Relaxed structures from a DFT study of the gas-phase ligand exchange Zn(C2H5)2 + AlI3 → Zn(C2H5)I + Al(C2H5)I2

They can include metastable forms and fragments. Learned potentials proposed many of the starting structures.

The products' complex (1 Al, 4 C, 10 H, 3 I and 1 Zn atoms, singlet), relaxed in ωB97X-D3(BJ):
19
pbc="F F F"
Zn 1.199 -0.931 0
C 2.315 -2.535 -0.191
H 2.659 -2.597 -1.237
H 3.221 -2.402 0.425
C 1.572 -3.816 0.21
H 0.673 -3.976 -0.408
H 2.204 -4.716 0.103
H 1.236 -3.781 1.26
C -1.87 2.713 0.576
H -2.814 2.343 1.014
H -1.448 3.42 1.312
C -2.133 3.416 -0.765
H -2.826 4.267 -0.657
H -2.575 2.727 -1.503
H -1.202 3.807 -1.207
Al -0.653 1.222 0.396
I 1.698 1.704 -0.53
I 0.028 -0.194 2.411
I -1.284 -0.671 -1.208

The reactants' complex (1 Al, 4 C, 10 H, 3 I and 1 Zn atoms, singlet), relaxed in ωB97X-D3(BJ):
19
pbc="F F F"
Zn -0.461 0.622 0.422
C -1.946 0.167 1.62
H -2.875 0.423 1.077
H -1.925 0.84 2.496
C -2.009 -1.293 2.087
H -2.013 -1.996 1.236
H -1.14 -1.558 2.711
H -2.913 -1.503 2.686
C 0.817 1.74 -0.633
H 1.396 2.321 0.106
H 0.197 2.47 -1.182
C 1.794 1.108 -1.616
H 2.544 0.453 -1.112
H 2.455 1.8 -2.167
H 1.279 0.588 -2.459
Al 1.318 -1.189 -1.394
I 1.686 -1.511 1.025
I -1.087 -1.244 -1.949
I 2.884 -2.238 -2.952
